Relaxed structures from a DFT study of an O vacancy near the interface of SiO2 on the polar faces of 4H-SiC

They can include metastable forms and reference structures, such as a clean host or a free molecule. Learned potentials proposed many of the starting structures, and made any amorphous part.

A periodic cell (C91H8O62Si120, charge +2), relaxed in HSE06:
281
Lattice="11.0972 0 0 -0.4268 11.089 0 -0.8096 0.6209 25.9901" pbc="T T T"
C 4.059 4.62 0.526
C 3.16 7.612 0.63
C 7.96 1.033 0.741
C 4.93 1.621 0.655
C 0.965 5.29 0.731
C 6.151 6.851 0.709
C 8.27 9.021 0.709
C 10.845 0.108 0.774
C 1.885 2.372 0.773
C 10.01 3.046 0.799
C 7.03 3.881 0.787
C 9.176 6.059 0.822
C 0.177 8.281 0.81
C 5.299 9.805 0.791
C 2.311 10.551 0.766
Si 2.746 5.841 1.187
Si 3.624 2.883 1.256
Si 5.739 5.12 1.315
Si 4.871 8.075 1.344
Si 7.029 10.316 1.288
Si 1.456 0.654 1.396
Si 6.596 2.166 1.362
Si 0.605 3.57 1.401
Si 8.731 4.312 1.411
Si -0.23 6.576 1.449
Si 7.849 7.313 1.365
Si 1.889 8.808 1.355
Si 9.978 9.491 1.39
Si 4.03 11.03 1.375
Si 9.626 1.357 1.515
C 2.75 5.834 3.129
C 6.595 2.142 3.242
C 3.622 2.889 3.171
C 5.729 5.103 3.205
C 7.874 7.312 3.241
C 4.876 8.063 3.222
C 1.905 8.796 3.237
C 7.034 10.304 3.198
C 4.034 11.027 3.247
C 1.468 0.659 3.268
C 9.602 1.381 3.342
C 0.619 3.602 3.271
C 8.735 4.348 3.275
C -0.223 6.564 3.296
C 9.999 9.514 3.265
Si 2.343 4.117 3.829
Si 4.448 6.333 3.83
Si 6.591 8.564 3.842
Si 6.171 0.42 3.867
Si 3.185 1.17 3.865
Si 0.212 1.888 3.929
Si 8.298 2.625 3.9
Si 5.312 3.378 3.851
Si 10.446 4.837 3.901
Si 7.439 5.588 3.864
Si 1.497 7.064 3.857
Si 9.581 7.797 3.895
Si 3.606 9.298 3.871
Si 0.619 10.017 3.887
Si 8.726 10.743 3.907
C 5.317 3.374 5.747
C 2.349 4.119 5.736
C 4.457 6.337 5.731
C 1.498 7.066 5.749
C 6.593 8.559 5.738
C 6.173 0.41 5.756
C 3.188 1.166 5.762
C 0.206 1.891 5.799
C 8.301 2.626 5.776
C 10.447 4.843 5.775
C 7.447 5.59 5.752
C 9.588 7.801 5.774
C 3.611 9.297 5.762
C 0.625 10.022 5.778
C 8.728 10.749 5.784
Si 1.487 0.662 6.404
Si 9.584 1.39 6.388
Si 6.59 2.131 6.378
Si 3.618 2.886 6.387
Si 0.646 3.623 6.381
Si 8.733 4.355 6.376
Si 5.734 5.105 6.361
Si 2.767 5.838 6.383
Si -0.211 6.573 6.372
Si 7.869 7.323 6.364
Si 4.889 8.061 6.371
Si 1.912 8.792 6.389
Si 10.015 9.525 6.4
Si 7.019 10.272 6.396
Si 4.041 11.02 6.389
C 5.735 5.109 8.245
C -0.203 6.579 8.248
C 7.869 7.331 8.24
C 1.487 0.666 8.293
C 9.586 1.389 8.261
C 6.59 2.123 8.26
C 3.622 2.882 8.286
C 0.655 3.626 8.259
C 8.741 4.354 8.256
C 2.767 5.838 8.282
C 4.894 8.061 8.267
C 1.915 8.793 8.281
C 10.018 9.531 8.285
C 7.022 10.278 8.287
C 4.042 11.017 8.286
Si 10.055 3.104 8.849
Si 7.001 3.855 8.831
Si 9.172 6.115 8.822
Si 7.883 0.916 8.91
Si 4.893 1.647 8.931
Si 1.917 2.397 8.919
Si 4.044 4.605 8.912
Si 1.061 5.343 8.908
Si 6.173 6.829 8.885
Si 3.197 7.563 8.912
Si 0.206 8.298 8.898
Si 8.303 9.044 8.901
Si 5.317 9.783 8.915
Si 2.339 10.519 8.912
Si -0.655 11.262 8.904
C 10.075 3.096 10.716
C 6.998 3.846 10.685
C 9.174 6.124 10.673
C 7.891 0.923 10.823
C 1.919 2.405 10.828
C 4.052 4.606 10.824
C 1.063 5.343 10.823
C 6.178 6.829 10.787
C 3.204 7.565 10.821
C 0.204 8.294 10.791
C 8.302 9.046 10.8
C 5.32 9.787 10.82
C 2.336 10.521 10.804
C -0.657 11.271 10.796
C 4.895 1.647 10.861
Si 8.748 4.356 11.08
Si 1.48 0.672 11.402
Si 9.603 1.425 11.437
Si 6.62 2.162 11.437
Si 5.788 5.09 11.378
Si 2.775 5.839 11.44
Si -0.247 6.564 11.392
Si 7.894 7.3 11.384
Si 4.914 8.065 11.445
Si 1.906 8.796 11.411
Si 10.022 9.541 11.388
Si 7.028 10.284 11.433
Si 3.613 2.891 11.475
Si 0.631 3.624 11.461
Si 4.031 10.998 11.466
C 8.765 4.339 12.805
C 1.481 0.674 13.267
C 5.836 5.077 13.279
C -0.272 6.535 13.302
C 7.913 7.27 13.291
C 1.888 8.79 13.296
C 10.022 9.558 13.262
C 7.027 10.29 13.333
C 9.602 1.458 13.409
C 6.639 2.179 13.383
C 3.601 2.9 13.431
C 2.801 5.852 13.356
C 4.934 8.068 13.39
C 4.027 10.982 13.396
C 0.615 3.637 13.463
Si 8.385 2.874 13.85
Si 10.227 4.789 13.83
Si 7.674 5.436 13.781
Si 5.345 3.396 13.917
Si 4.562 6.317 13.866
Si 1.435 7.064 13.886
Si 9.607 7.819 13.85
Si 0.623 10.04 13.874
Si 8.742 10.788 13.909
Si 6.17 0.437 13.961
Si 3.163 1.137 13.954
Si 0.234 1.874 13.989
Si 2.334 4.181 14.05
Si 6.677 8.536 13.954
Si 3.568 9.225 14.007
C 8.79 4.374 15.108
H 1.296 7.091 15.343
O 4.765 6.203 15.52
O 9.543 7.967 15.489
O 0.671 10.199 15.525
O 8.746 10.555 15.55
O 5.999 0.492 15.589
O 2.934 1.035 15.593
O 5.369 3.599 15.582
O 6.997 8.593 15.596
O 3.35 8.971 15.643
O 0.393 1.647 15.661
O 2.393 4.419 15.754
Si 8.496 9.046 16.105
Si 1.504 0.538 16.197
H 8.83 4.39 16.19
Si 5.413 4.997 16.343
H 10.271 1.931 17.02
O 6.814 5.296 17.025
Si 6.106 0.843 17.135
Si 2.615 5.208 17.126
O 2.49 6.789 17.126
Si 3.113 8.302 17.092
O 7.363 1.842 17.317
O 4.293 4.956 17.657
O 8.736 9.047 17.688
O 4.807 1.633 17.755
O 4.572 8.184 17.776
O 1.166 11.484 17.808
O 9.963 2.044 17.93
O 5.873 10.543 17.94
O 2.127 9.127 18.074
Si 8.462 2.293 18.395
O 1.782 4.591 18.372
Si 7.59 5.3 18.454
O 8.618 6.521 18.556
O 8.28 3.886 18.749
Si 5.485 9.162 18.673
Si 8.322 8.085 18.902
Si 1.435 10.319 18.92
O 6.76 8.323 19.139
Si 4.361 2.122 19.22
O 2.76 2.382 19.343
Si 4.885 5.084 19.336
O 6.37 5.629 19.479
O 0.017 9.995 19.61
O 8.148 1.437 19.737
O 4.991 3.536 19.686
Si 1.834 3.639 19.674
H 3.922 5.96 19.971
O 4.668 9.48 20.011
O 0.344 3.096 20.134
O 9.118 8.455 20.234
O 2.391 10.682 20.203
O 4.906 1.07 20.278
Si 3.936 10.705 20.726
Si 10.091 9.606 20.79
O 2.351 4.455 20.986
Si 8.557 1.015 21.221
O 9.193 10.891 21.246
Si -0.36 3.162 21.544
O 9.437 2.356 21.738
O 0.97 6.559 21.759
O -0.214 8.959 22.039
O 7.254 0.825 22.136
Si 1.631 5.178 22.253
O 4.418 10.636 22.26
O 0.349 4.108 22.576
Si 0.181 7.584 22.773
Si 5.552 11.471 23.085
O 9.95 6.752 23.212
O 2.498 5.436 23.554
O 5.206 1.562 23.822
O 1.179 7.865 24.003
O 8.836 4.438 24.105
O 4.112 3.684 24.232
O 9.763 2.036 24.318
O 5.049 5.991 24.308
O 3.932 8.187 24.277
O 6.668 8.238 24.291
O 2.334 10.093 24.331
O 8.687 10.391 24.338
O 6.142 10.628 24.299
O -0.015 11.265 24.328
O 2.621 1.565 24.363
Si 9.564 5.862 24.511
Si 3.686 5.149 24.661
Si 4.07 2.19 24.771
Si 5.31 7.509 24.839
Si 2.437 8.549 24.779
Si 7.306 9.662 24.855
Si 1.483 11.312 24.923
Si 9.62 11.626 24.915
Si 8.792 3.111 25.08
O 7.457 2.115 25.349
O -0.112 5.676 25.302
O 8.517 6.738 25.373
H 0.996 3 25.67
H 6.256 4.494 25.683
H -0.654 8.858 25.705
H 4.458 10.435 25.689

A periodic cell (C91H8O62Si120, charge +1, net moment 1 μB), relaxed in HSE06:
281
Lattice="11.0972 0 0 -0.4268 11.089 0 -0.8096 0.6209 25.9901" pbc="T T T"
C 4.052 4.619 0.518
C 3.156 7.61 0.63
C 7.957 1.031 0.745
C 4.927 1.62 0.66
C 0.958 5.288 0.73
C 6.147 6.85 0.71
C 8.265 9.019 0.711
C 10.841 0.105 0.78
C 1.881 2.37 0.774
C 10.006 3.04 0.806
C 7.026 3.879 0.788
C 9.174 6.058 0.82
C 0.174 8.279 0.813
C 5.296 9.805 0.793
C 2.31 10.549 0.771
Si 3.621 2.884 1.248
Si 2.742 5.839 1.179
Si 5.73 5.117 1.305
Si 4.866 8.073 1.339
Si 7.026 10.314 1.285
Si 1.452 0.651 1.394
Si 6.592 2.164 1.361
Si 0.6 3.568 1.398
Si 8.73 4.31 1.404
Si -0.234 6.574 1.447
Si 7.845 7.31 1.36
Si 1.887 8.806 1.352
Si 9.973 9.489 1.388
Si 4.027 11.03 1.373
Si 9.624 1.355 1.514
C 2.747 5.833 3.13
C 6.592 2.142 3.245
C 3.618 2.888 3.171
C 5.725 5.102 3.203
C 7.871 7.311 3.241
C 4.873 8.062 3.221
C 1.902 8.795 3.238
C 7.031 10.303 3.2
C 4.032 11.027 3.25
C 1.465 0.659 3.27
C 9.599 1.379 3.345
C 0.617 3.6 3.273
C 8.732 4.349 3.273
C -0.225 6.563 3.298
C 9.995 9.512 3.267
Si 5.308 3.378 3.848
Si 2.34 4.117 3.826
Si 4.445 6.332 3.826
Si 6.588 8.563 3.839
Si 6.168 0.42 3.866
Si 3.183 1.17 3.862
Si 0.209 1.887 3.928
Si 8.296 2.625 3.897
Si 10.443 4.836 3.898
Si 7.435 5.586 3.86
Si 1.495 7.063 3.855
Si 9.578 7.795 3.893
Si 3.604 9.297 3.869
Si 0.616 10.017 3.885
Si 8.723 10.741 3.906
C 5.315 3.374 5.747
C 2.346 4.119 5.736
C 4.455 6.337 5.73
C 1.496 7.066 5.75
C 6.59 8.559 5.738
C 6.171 0.411 5.757
C 3.186 1.167 5.763
C 0.203 1.891 5.8
C 8.299 2.626 5.776
C 10.445 4.843 5.775
C 7.444 5.59 5.751
C 9.586 7.801 5.774
C 3.609 9.297 5.762
C 0.623 10.022 5.778
C 8.726 10.748 5.785
Si 1.484 0.662 6.403
Si 9.582 1.39 6.387
Si 6.588 2.132 6.376
Si 3.615 2.887 6.386
Si 0.644 3.623 6.38
Si 8.731 4.356 6.375
Si 5.731 5.106 6.359
Si 2.765 5.838 6.382
Si -0.213 6.573 6.37
Si 7.866 7.322 6.362
Si 4.886 8.061 6.37
Si 1.91 8.792 6.388
Si 10.012 9.525 6.399
Si 7.017 10.272 6.395
Si 4.038 11.02 6.388
C 5.733 5.11 8.244
C -0.205 6.58 8.248
C 7.867 7.332 8.239
C 1.486 0.667 8.293
C 9.584 1.39 8.261
C 6.588 2.124 8.259
C 3.62 2.883 8.286
C 0.653 3.627 8.258
C 8.739 4.356 8.256
C 2.766 5.839 8.282
C 4.892 8.062 8.267
C 1.913 8.794 8.28
C 10.017 9.532 8.284
C 7.02 10.279 8.287
C 4.04 11.018 8.285
Si 10.053 3.105 8.849
Si 6.999 3.856 8.831
Si 9.17 6.116 8.822
Si 7.881 0.917 8.911
Si 4.891 1.649 8.932
Si 1.916 2.399 8.919
Si 4.042 4.606 8.913
Si 1.059 5.344 8.908
Si 6.171 6.83 8.885
Si 3.195 7.564 8.912
Si 0.205 8.299 8.898
Si 8.301 9.045 8.901
Si 5.315 9.784 8.915
Si 2.338 10.52 8.912
Si -0.657 11.263 8.903
C 10.074 3.098 10.715
C 6.996 3.848 10.684
C 9.173 6.126 10.672
C 7.89 0.926 10.822
C 1.917 2.408 10.828
C 4.051 4.607 10.823
C 1.062 5.344 10.823
C 6.176 6.831 10.786
C 3.202 7.567 10.821
C 0.203 8.296 10.79
C 8.301 9.048 10.799
C 5.318 9.789 10.82
C 2.336 10.523 10.803
C -0.658 11.273 10.795
C 4.893 1.649 10.861
Si 8.747 4.357 11.08
Si 1.479 0.674 11.402
Si 9.602 1.427 11.439
Si 6.618 2.164 11.441
Si 5.787 5.092 11.38
Si 2.774 5.841 11.443
Si -0.249 6.566 11.394
Si 7.892 7.302 11.385
Si 4.912 8.067 11.448
Si 1.905 8.798 11.414
Si 10.021 9.543 11.388
Si 7.027 10.286 11.435
Si 3.612 2.894 11.48
Si 0.63 3.627 11.465
Si 4.03 11 11.47
C 8.763 4.342 12.804
C 1.481 0.677 13.263
C 5.835 5.08 13.276
C -0.273 6.537 13.301
C 7.912 7.272 13.289
C 1.888 8.793 13.295
C 10.022 9.56 13.26
C 7.026 10.293 13.331
C 9.602 1.46 13.408
C 6.638 2.183 13.383
C 3.6 2.904 13.432
C 2.8 5.856 13.355
C 4.933 8.07 13.389
C 4.027 10.984 13.396
C 0.615 3.64 13.462
Si 10.225 4.791 13.832
Si 7.672 5.437 13.784
Si 8.384 2.877 13.852
Si 5.343 3.402 13.924
Si 4.562 6.319 13.871
Si 1.434 7.067 13.889
Si 9.606 7.822 13.851
Si 0.623 10.044 13.875
Si 8.742 10.79 13.91
Si 6.17 0.441 13.967
Si 3.163 1.14 13.956
Si 0.235 1.876 13.991
Si 6.677 8.539 13.955
Si 3.567 9.227 14.015
Si 2.334 4.186 14.062
C 8.787 4.378 15.108
H 1.291 7.095 15.343
O 4.769 6.208 15.517
O 9.541 7.97 15.486
O 0.67 10.205 15.522
O 8.746 10.553 15.546
O 6.004 0.497 15.588
O 2.933 1.035 15.591
O 5.364 3.611 15.581
O 6.998 8.595 15.592
O 3.348 8.973 15.644
O 0.398 1.649 15.653
O 2.394 4.429 15.753
Si 8.495 9.048 16.112
Si 1.503 0.542 16.206
H 8.822 4.392 16.189
Si 5.402 5.003 16.359
H 10.248 1.935 17.027
O 6.808 5.307 17.022
Si 6.129 0.849 17.141
Si 2.599 5.206 17.147
O 2.494 6.792 17.11
Si 3.113 8.304 17.102
O 7.398 1.829 17.303
O 4.835 1.643 17.749
O 4.285 4.96 17.663
O 8.736 9.05 17.688
O 4.575 8.191 17.778
O 1.167 11.483 17.808
O 9.968 2.03 17.944
O 5.882 10.536 17.924
O 2.124 9.134 18.073
Si 8.47 2.286 18.423
O 1.758 4.6 18.367
Si 7.588 5.301 18.457
O 8.614 6.526 18.534
O 8.257 3.882 18.724
Si 5.491 9.168 18.677
Si 8.328 8.084 18.908
Si 1.429 10.323 18.933
O 6.766 8.332 19.141
Si 4.37 2.144 19.21
O 2.786 2.428 19.292
Si 4.889 5.086 19.356
O 6.368 5.654 19.473
O 0.012 9.995 19.61
O 8.119 1.415 19.736
O 5.043 3.538 19.678
Si 1.79 3.634 19.688
H 3.924 5.961 19.987
O 4.671 9.494 20.009
O 0.358 3.085 20.152
O 9.133 8.445 20.232
O 2.393 10.681 20.206
O 4.901 1.082 20.268
Si 3.938 10.72 20.724
Si 10.082 9.618 20.799
O 2.377 4.477 20.965
Si 8.593 1.079 21.24
O 9.161 10.875 21.245
O 9.453 2.381 21.707
Si -0.057 2.732 21.72
O 0.977 6.554 21.767
O -0.212 8.96 22.038
O 7.266 0.846 22.147
Si 1.581 5.124 22.242
O 4.427 10.652 22.256
O 0.37 4.074 22.58
Si 0.184 7.573 22.757
Si 5.571 11.485 23.074
O 9.942 6.772 23.222
O 2.497 5.442 23.532
O 5.21 1.555 23.837
O 1.165 7.872 24.01
O 8.799 4.452 24.138
O 4.12 3.684 24.243
O 9.763 2.035 24.336
O 5.045 5.987 24.313
O 3.928 8.186 24.281
O 6.665 8.232 24.297
O 2.343 10.095 24.341
O 8.685 10.386 24.349
O 6.138 10.624 24.297
O 2.62 1.565 24.381
O -0.019 11.241 24.354
Si 9.565 5.862 24.499
Si 3.664 5.152 24.63
Si 4.071 2.189 24.77
Si 5.304 7.504 24.836
Si 2.428 8.544 24.77
Si 7.3 9.661 24.849
Si 1.483 11.309 24.922
Si 9.616 11.624 24.915
Si 8.787 3.113 25.076
O -0.117 5.662 25.307
O 7.452 2.116 25.357
O 8.538 6.759 25.378
H 0.99 3.001 25.67
H 6.248 4.489 25.684
H -0.656 8.855 25.709
H 4.456 10.437 25.691

A periodic cell (C91H8O62Si120), relaxed in HSE06:
281
Lattice="11.0972 0 0 -0.4268 11.089 0 -0.8096 0.6209 25.9901" pbc="T T T"
C 4.033 4.637 0.501
C 3.154 7.633 0.64
C 7.95 1.053 0.737
C 4.92 1.639 0.653
C 0.954 5.306 0.728
C 6.137 6.863 0.702
C 8.258 9.033 0.708
C 10.834 0.12 0.77
C 1.871 2.384 0.771
C 10.002 3.055 0.794
C 7.016 3.895 0.779
C 9.171 6.074 0.807
C 0.17 8.295 0.816
C 5.292 9.821 0.79
C 2.303 10.568 0.772
Si 3.612 2.901 1.24
Si 2.735 5.857 1.179
Si 5.716 5.13 1.29
Si 4.863 8.09 1.34
Si 7.022 10.331 1.278
Si 1.443 0.666 1.392
Si 6.583 2.18 1.356
Si 0.593 3.584 1.393
Si 8.724 4.324 1.39
Si -0.24 6.589 1.444
Si 7.838 7.323 1.351
Si 1.881 8.825 1.356
Si 9.967 9.504 1.383
Si 4.022 11.048 1.369
Si 9.62 1.37 1.504
C 2.741 5.844 3.129
C 6.585 2.153 3.241
C 3.611 2.899 3.167
C 5.716 5.111 3.194
C 7.865 7.319 3.234
C 4.869 8.073 3.222
C 1.896 8.807 3.241
C 7.026 10.314 3.196
C 4.026 11.038 3.247
C 1.458 0.669 3.269
C 9.593 1.389 3.338
C 0.61 3.61 3.269
C 8.726 4.359 3.263
C -0.231 6.572 3.295
C 9.99 9.523 3.264
Si 5.301 3.387 3.845
Si 2.333 4.126 3.825
Si 4.44 6.341 3.826
Si 6.584 8.572 3.838
Si 6.163 0.43 3.865
Si 3.176 1.179 3.861
Si 0.202 1.896 3.927
Si 8.29 2.634 3.892
Si 10.436 4.844 3.895
Si 7.427 5.594 3.854
Si 1.489 7.072 3.856
Si 9.572 7.804 3.89
Si 3.599 9.308 3.87
Si 0.609 10.026 3.886
Si 8.717 10.751 3.903
C 5.309 3.378 5.745
C 2.34 4.123 5.736
C 7.437 5.593 5.745
C 4.45 6.341 5.729
C 1.49 7.07 5.749
C 6.586 8.563 5.737
C 6.166 0.414 5.756
C 3.18 1.17 5.763
C 0.197 1.894 5.799
C 8.293 2.629 5.772
C 10.438 4.846 5.772
C 9.58 7.805 5.772
C 3.604 9.302 5.763
C 0.617 10.027 5.779
C 8.72 10.752 5.782
Si 1.478 0.665 6.407
Si 9.575 1.392 6.389
Si 6.582 2.135 6.38
Si 3.61 2.89 6.389
Si 0.637 3.626 6.383
Si 8.724 4.358 6.374
Si 5.726 5.108 6.362
Si 2.76 5.841 6.384
Si -0.219 6.576 6.372
Si 7.861 7.325 6.363
Si 4.882 8.064 6.372
Si 1.905 8.795 6.392
Si 10.007 9.528 6.402
Si 7.012 10.275 6.399
Si 4.034 11.023 6.393
C 5.728 5.107 8.244
C -0.21 6.577 8.247
C 7.863 7.328 8.239
C 1.48 0.665 8.295
C 9.577 1.386 8.26
C 6.582 2.121 8.262
C 3.615 2.881 8.287
C 0.647 3.623 8.26
C 8.732 4.352 8.251
C 2.762 5.837 8.281
C 4.888 8.06 8.267
C 1.909 8.792 8.281
C 10.012 9.531 8.285
C 7.015 10.275 8.29
C 4.037 11.016 8.289
Si 6.993 3.852 8.838
Si 9.165 6.109 8.825
Si 7.876 0.912 8.921
Si 4.885 1.647 8.943
Si 1.912 2.396 8.927
Si 10.043 3.099 8.852
Si 4.036 4.603 8.919
Si 1.056 5.341 8.912
Si 6.166 6.826 8.89
Si 3.192 7.561 8.918
Si 0.2 8.296 8.903
Si 8.298 9.041 8.907
Si 5.311 9.779 8.926
Si 2.334 10.518 8.918
Si -0.663 11.261 8.912
C 10.06 3.082 10.713
C 6.989 3.839 10.688
C 9.169 6.111 10.672
C 7.884 0.914 10.832
C 1.915 2.402 10.832
C 4.045 4.601 10.824
C 1.061 5.333 10.82
C 6.171 6.822 10.786
C 3.2 7.56 10.823
C 0.2 8.287 10.792
C 8.301 9.037 10.801
C 5.316 9.776 10.831
C 2.334 10.516 10.805
C -0.663 11.266 10.802
C 4.887 1.642 10.869
Si 8.739 4.344 11.094
Si 1.478 0.667 11.41
Si 5.778 5.083 11.391
Si -0.249 6.551 11.394
Si 7.889 7.289 11.387
Si 1.904 8.791 11.421
Si 10.02 9.534 11.399
Si 9.593 1.414 11.463
Si 6.612 2.155 11.457
Si 3.61 2.893 11.502
Si 0.611 3.612 11.459
Si 2.775 5.836 11.457
Si 4.909 8.051 11.469
Si 7.027 10.271 11.45
Si 4.029 10.99 11.482
C 8.75 4.322 12.817
C 1.485 0.667 13.267
C 5.83 5.068 13.27
C -0.272 6.516 13.289
C 7.912 7.255 13.279
C 1.89 8.785 13.295
C 10.027 9.544 13.268
C 7.03 10.266 13.343
C 9.591 1.435 13.445
C 6.63 2.165 13.39
C 0.576 3.614 13.412
C 2.801 5.849 13.362
C 4.931 8.043 13.411
C 4.029 10.97 13.402
C 3.595 2.91 13.462
Si 10.205 4.779 13.843
Si 7.65 5.423 13.791
Si 9.61 7.795 13.837
Si 8.366 2.868 13.88
Si 4.575 6.285 13.934
Si 1.432 7.058 13.893
Si 0.629 10.033 13.886
Si 6.176 0.417 13.976
Si 3.171 1.137 13.962
Si 0.235 1.861 13.998
Si 5.361 3.405 13.969
Si 2.263 4.184 14.038
Si 6.678 8.509 13.968
Si 3.569 9.207 14.035
Si 8.74 10.751 13.952
C 8.732 4.397 15.133
H 1.264 7.13 15.339
O 9.563 7.9 15.466
O 0.684 10.202 15.53
O 6.049 0.428 15.593
O 2.964 1.019 15.592
O 5.527 3.62 15.6
O 4.845 6.152 15.561
O 7.013 8.52 15.598
O 8.752 10.459 15.582
O 0.44 1.644 15.658
O 2.029 4.472 15.653
O 3.35 8.95 15.656
Si 8.511 8.941 16.141
Si 1.543 0.531 16.22
H 8.716 4.439 16.219
Si 5.228 4.905 16.54
H 10.392 1.7 17.081
Si 2.438 5.145 17.075
O 2.481 6.756 17.057
Si 3.099 8.253 17.113
Si 6.213 0.734 17.157
O 7.425 1.789 17.312
O 3.91 4.582 17.415
O 6.324 5.237 17.68
O 8.796 8.809 17.702
O 4.872 1.422 17.776
O 4.547 8.199 17.814
O 1.238 11.479 17.821
O 9.984 1.451 17.92
O 6.108 10.391 17.864
O 2.075 9.078 18.059
O 1.519 4.629 18.296
Si 8.603 2.118 18.368
O 8.783 3.735 18.523
Si 5.616 9.057 18.652
Si 1.481 10.302 18.938
O 9.053 6.428 18.959
Si 8.423 7.934 19.006
O 6.804 8.029 19.054
Si 4.517 2.21 19.156
O 2.954 2.624 19.287
Si 5.97 4.984 19.285
O 5.47 3.461 19.415
Si 1.843 3.743 19.623
Si 8.833 4.941 19.638
O 8.136 1.41 19.748
O 0.071 10.031 19.669
H 4.968 5.925 19.779
O 4.914 9.573 19.999
O 0.42 3.124 20.09
O 7.308 5.08 20.203
O 2.524 10.612 20.158
O 4.908 1.172 20.32
O 9.015 8.677 20.299
Si 4.064 10.752 20.677
Si 10.084 9.756 20.836
O 2.373 4.68 20.864
Si -0.718 3.765 21.087
Si 8.641 1.209 21.262
O 9.277 11.07 21.329
O 9.428 2.579 21.652
O 1.064 6.803 21.744
Si 1.564 5.303 22.125
O -0.264 9.08 22.105
O 7.331 0.952 22.202
O 4.519 10.666 22.23
O 0.19 4.419 22.297
Si 0.183 7.695 22.773
Si 5.613 11.536 23.066
O 9.969 6.821 23.213
O 2.424 5.438 23.499
O 5.202 1.574 23.836
O 8.818 4.482 24.127
O 1.127 7.942 24.067
O 4.096 3.711 24.23
O 9.729 2.037 24.311
O 4.997 6.015 24.292
O 3.912 8.219 24.283
O 6.647 8.253 24.296
O 6.16 10.668 24.302
O 2.604 1.601 24.384
O 2.361 10.139 24.35
O 8.698 10.376 24.355
O -0.018 11.266 24.351
Si 9.586 5.897 24.483
Si 3.612 5.176 24.589
Si 4.063 2.215 24.756
Si 5.283 7.523 24.825
Si 2.422 8.589 24.787
Si 7.298 9.677 24.845
Si 1.478 11.341 24.922
Si 9.61 11.639 24.896
Si 8.783 3.132 25.058
O -0.109 5.677 25.305
O 7.433 2.153 25.352
O 8.552 6.787 25.366
H 0.98 3.011 25.668
H 6.232 4.499 25.674
H -0.656 8.872 25.712
H 4.454 10.453 25.688
